Relaxed structures from a DFT study of the aqueous cleavage of the Ge-O bond of GeF3-OSiH3 (a cluster model of SiGe's oxide) by F⁻; 3 further explicit waters

They can include metastable forms and fragments. Learned potentials proposed many of the starting structures.

The reactants' complex (4 F, 1 Ge, 9 H, 4 O and 1 Si atoms, charge -1, singlet), relaxed in B3LYP-D4 in a continuum of water:
19
pbc="F F F"
F 2.961 2.372 -1.434
Ge 2.148 1.527 -0.163
F 1.093 2.691 0.572
F 3.347 1.154 1.021
O 1.354 0.1 -0.665
Si 0.24 -0.529 -1.748
F -1.261 -0.822 1.195
O -3.102 -1.899 -0.263
O 1.073 -1.618 1.973
O -1.685 1.731 1.249
H -1.017 0.242 -1.682
H 0.825 -0.425 -3.105
H 0.057 -1.942 -1.37
H -3.159 -1.354 -1.061
H -2.379 -1.476 0.282
H 0.172 -1.313 1.668
H 1.668 -1.335 1.263
H -0.834 2.145 1.043
H -1.501 0.75 1.224

The products' complex (4 F, 1 Ge, 9 H, 4 O and 1 Si atoms, charge -1, singlet), relaxed in B3LYP-D4 in a continuum of water:
19
pbc="F F F"
F 0.771 1.717 1.269
Ge 1.834 0.249 1.46
F 3.221 1.172 0.705
F 2.353 0.749 3.129
O -1.042 0.277 -1.252
Si -1.746 -0.005 -2.726
F 2.892 -1.245 1.5
O 1.408 -0.247 -0.482
O -2.098 -0.305 1.063
O 0.363 -0.719 2.002
H -2.91 0.893 -2.931
H -0.707 0.273 -3.742
H -2.202 -1.413 -2.84
H 0.477 -0.025 -0.801
H 2.024 0.192 -1.092
H -1.206 -0.457 1.485
H -1.549 0.095 -0.398
H -2.483 0.449 1.535
H 0.599 -1.652 2.116

An intermediate (4 F, 1 Ge, 9 H, 4 O and 1 Si atoms, charge -1, singlet), relaxed in B3LYP-D4 in a continuum of water:
19
pbc="F F F"
F 2.084 -0.532 0.378
Ge 0.698 -0.213 1.513
F 1.645 1.035 2.43
F 1.294 -1.559 2.595
O -0.025 0.984 0.308
Si -1.394 1.886 0.455
F -0.745 -0.009 2.622
O 0.918 0.71 -2.239
O -0.351 -1.671 0.585
O -0.127 -1.776 -1.991
H -1.347 2.79 1.632
H -1.48 2.717 -0.773
H -2.617 1.05 0.539
H 0.634 0.89 -1.307
H 0.393 1.316 -2.784
H -0.241 -1.735 -0.429
H -0.137 -2.545 0.951
H 0.523 -2.44 -2.271
H 0.278 -0.897 -2.215

An intermediate (4 F, 1 Ge, 9 H, 4 O and 1 Si atoms, charge -1, singlet), relaxed in B3LYP-D4 in a continuum of water:
19
pbc="F F F"
F 0.663 2.038 1.141
Ge 1.613 0.574 0.637
F 2.651 -0.87 0.147
F 3.098 1.554 0.688
O 0.723 0.497 -0.921
Si 1.009 -0.459 -2.252
F -3.161 -0.989 -1.697
O 1.027 -0.288 2.099
O -2.013 0.651 -0.316
O -1.737 -0.238 2.237
H 2.378 -0.249 -2.779
H 0.799 -1.893 -1.948
H 0.018 -0.028 -3.266
H 1.398 -1.185 2.134
H -0.752 -0.27 2.274
H -1.07 0.705 -0.586
H -2.675 -0.318 -1.119
H -1.975 0.345 0.63
H -1.992 0.423 2.899

An intermediate (4 F, 1 Ge, 9 H, 4 O and 1 Si atoms, charge -1, singlet), relaxed in B3LYP-D4 in a continuum of water:
19
pbc="F F F"
F -1.94 -1.064 -1.947
Ge -1.466 0.311 -0.845
F -3.06 1.123 -1.179
F -2.091 -0.631 0.578
O 0.296 -0.675 -0.624
Si 1.566 -0.684 -1.732
F -0.633 1.122 -2.267
O 0.869 -1.389 1.736
O 0.044 0.952 2.737
O -0.889 1.632 0.312
H 2.538 -1.667 -1.202
H 2.2 0.649 -1.815
H 1.058 -1.117 -3.047
H 0.293 -2.097 2.064
H 0.498 -1.007 0.341
H 0.597 -0.567 2.232
H 0.765 1.555 2.977
H -0.362 2.286 -0.17
H -0.283 1.269 1.851

An intermediate (4 F, 1 Ge, 9 H, 4 O and 1 Si atoms, charge -1, singlet), relaxed in B3LYP-D4 in a continuum of water:
19
pbc="F F F"
F -1.588 -2.415 0.64
Ge -0.123 -1.331 0.878
F 0.687 -2.677 1.845
F 0.565 -2.001 -0.689
O -0.972 0.067 -0.107
Si -2.189 1.043 0.441
F -0.928 -0.688 2.415
O 0.268 0.773 -2.135
O 2.484 0.748 -1.008
O 1.376 -0.237 1.14
H -1.734 1.974 1.501
H -3.347 0.263 0.936
H -2.625 1.85 -0.729
H -0.311 0.437 -1.304
H 0.23 0.091 -2.828
H 1.26 0.799 -1.749
H 2.809 1.64 -0.81
H 2.128 0.376 -0.135
H 2.011 -0.712 1.697

An intermediate (4 F, 1 Ge, 9 H, 4 O and 1 Si atoms, charge -1, singlet), relaxed in B3LYP-D4 in a continuum of water:
19
pbc="F F F"
F 3.123 -0.584 1.74
Ge 1.843 -0.5 0.521
F 3.084 -0.426 -0.786
F 1.21 -1.996 -0.182
O 1.16 1.077 0.069
Si 0.142 2.107 0.89
F 0.615 -0.704 1.882
O -1.888 -1.467 1.008
O 0.008 0.749 -2.588
O -1.82 -1.175 -1.737
H -1.235 1.566 0.944
H 0.643 2.349 2.263
H 0.147 3.373 0.122
H -1.835 -1.279 -0.754
H -2.52 -0.838 1.387
H -1.558 -2.045 -2.073
H 0.539 0.926 -1.791
H -0.637 0.066 -2.29
H -1.02 -1.199 1.373

A reactant or product on its own (3 F, 1 Ge, 3 H, 1 O and 1 Si atoms, singlet), relaxed in B3LYP-D4 in a continuum of water:
9
pbc="F F F"
F -0.963 -2.183 -0.34
Ge 0.368 -1.217 -0.88
F 1.798 -2.154 -0.629
F 0.198 -1.059 -2.593
O 0.482 0.303 -0.101
Si -0.317 1.358 0.927
H 0.703 2.332 1.366
H -1.404 2.023 0.177
H -0.863 0.598 2.072
